Relaxed surfaces of CsKCl2O8 (P21/m)

Miller indices refer to the conventional cell with roughly a = 9.3 Å, b = 5.8 Å, c = 7.5 Å, beta = 90.5°. A slab's termination, or an adsorbate's site, needn't be the most stable one. Unless it was free, the lattice is the bulk crystal's, which may come from another functional.

A (001) slab (8 Cl, 4 Cs, 4 K and 32 O atoms), relaxed in r2SCAN:
48
Lattice="5.7205 0 0 0 9.348 0 0 0 30.7102" pbc="T T F"
O 4.29 6.286 8.277
O 4.29 3.926 8.537
Cs 1.43 7.713 8.836
O 3.102 0.957 9.212
O 5.478 0.957 9.212
Cl 4.29 5.184 9.221
Cl 4.29 0.825 10.032
O 3.107 5.293 10.071
O 5.474 5.293 10.071
K 1.43 2.957 10.491
O 4.29 8.874 10.674
O 4.29 1.882 11.03
O 1.43 7.512 11.876
O 1.43 0.518 12.23
K 4.29 6.37 12.599
Cl 1.43 8.57 12.865
O 0.251 4.098 12.984
O 2.609 4.098 12.984
O 0.246 8.436 13.698
O 2.614 8.436 13.698
Cl 1.43 4.215 13.833
Cs 4.29 1.703 14.101
O 1.43 5.493 14.49
O 1.43 3.142 14.804
O 4.29 6.33 15.906
O 4.29 3.979 16.22
Cs 1.43 7.769 16.609
Cl 4.29 5.257 16.877
O 3.107 1.036 17.012
O 5.474 1.036 17.012
O 3.111 5.374 17.726
O 5.469 5.374 17.726
Cl 4.29 0.902 17.846
K 1.43 3.102 18.111
O 4.29 8.954 18.48
O 4.29 1.96 18.834
O 1.43 7.59 19.68
O 1.43 0.598 20.036
K 4.29 6.515 20.219
O 0.247 4.179 20.639
O 2.614 4.179 20.639
Cl 1.43 8.647 20.678
Cl 1.43 4.288 21.489
O 0.242 8.515 21.498
O 2.618 8.515 21.498
Cs 4.29 1.759 21.875
O 1.43 5.546 22.173
O 1.43 3.186 22.433
